Relaxed structures: C2/m TaAs2(20-1) on Fm-3m TiN(100)

4 cells of TaAs2(20-1) on 10 of TiN(100), with [010] along [01-3]; the film is strained by −1.6% and −1.8% in the plane and +0.9% along its normal. The learned potential PET-MAD placed the film on the substrate, for up to three pairs of terminations. DFT then relaxed up to 6 Å on each side of the interface, with the rest of the substrate held and the rest of the film rigid, and the same atoms of each slab alone.

The strained slab of C2/m TaAs2(20-1) alone (48 As and 24 Ta atoms), relaxed in r2SCAN+rVV10:
72
Lattice="2.9929 5.9858 0 -11.9716 5.9858 0 0 0 25.6" pbc="T T F"
As -3.447 3.734 6.744
As -10.181 5.23 6.744
As -1.951 6.726 6.744
As -8.685 8.223 6.744
As -1.612 0.945 6.829
As -0.116 3.938 6.829
As -6.85 5.434 6.829
As -5.353 8.427 6.829
Ta -5.904 3.091 7.604
Ta -4.408 6.084 7.604
Ta -11.142 7.581 7.604
Ta -9.646 10.573 7.604
Ta -3.443 1.86 8.701
Ta -1.946 4.853 8.701
Ta -8.68 6.35 8.701
Ta -7.184 9.343 8.701
As -0.964 2.492 9.258
As -7.698 3.988 9.258
As 0.532 5.485 9.258
As -6.202 6.981 9.258
As -4.426 4.222 9.536
As -11.161 5.719 9.536
As -2.93 7.215 9.536
As -9.664 8.712 9.536
As -3.677 1.978 11.412
As -2.181 4.971 11.412
As -8.915 6.467 11.412
As -7.418 9.46 11.412
As -0.402 2.213 11.635
As -7.136 3.709 11.635
As 1.094 5.206 11.635
As -5.64 6.702 11.635
Ta -4.663 4.339 12.25
Ta -11.397 5.836 12.25
Ta -3.166 7.332 12.25
Ta -9.9 8.829 12.25
Ta -2.193 3.109 13.368
Ta -8.927 4.606 13.368
Ta -0.697 6.102 13.368
Ta -7.431 7.599 13.368
As -1.221 0.739 13.98
As 0.275 3.732 13.98
As -6.459 5.228 13.98
As -4.963 8.221 13.98
As -4.672 2.48 14.204
As -3.176 5.473 14.204
As -9.91 6.97 14.204
As -8.413 9.963 14.204
As -2.423 3.222 16.058
As -9.157 4.719 16.058
As -0.926 6.215 16.058
As -7.66 7.712 16.058
As -0.637 0.46 16.299
As 0.859 3.453 16.299
As -5.875 4.949 16.299
As -4.378 7.942 16.299
Ta -4.907 2.595 16.924
Ta -3.411 5.588 16.924
Ta -10.145 7.085 16.924
Ta -8.648 10.078 16.924
Ta -2.422 1.355 17.98
Ta -0.925 4.348 17.98
Ta -7.66 5.845 17.98
Ta -6.163 8.838 17.98
As 0.004 2.013 18.691
As -6.73 3.509 18.691
As 1.501 5.006 18.691
As -5.233 6.502 18.691
As -3.358 3.692 18.884
As -10.092 5.189 18.884
As -1.861 6.685 18.884
As -8.595 8.182 18.884
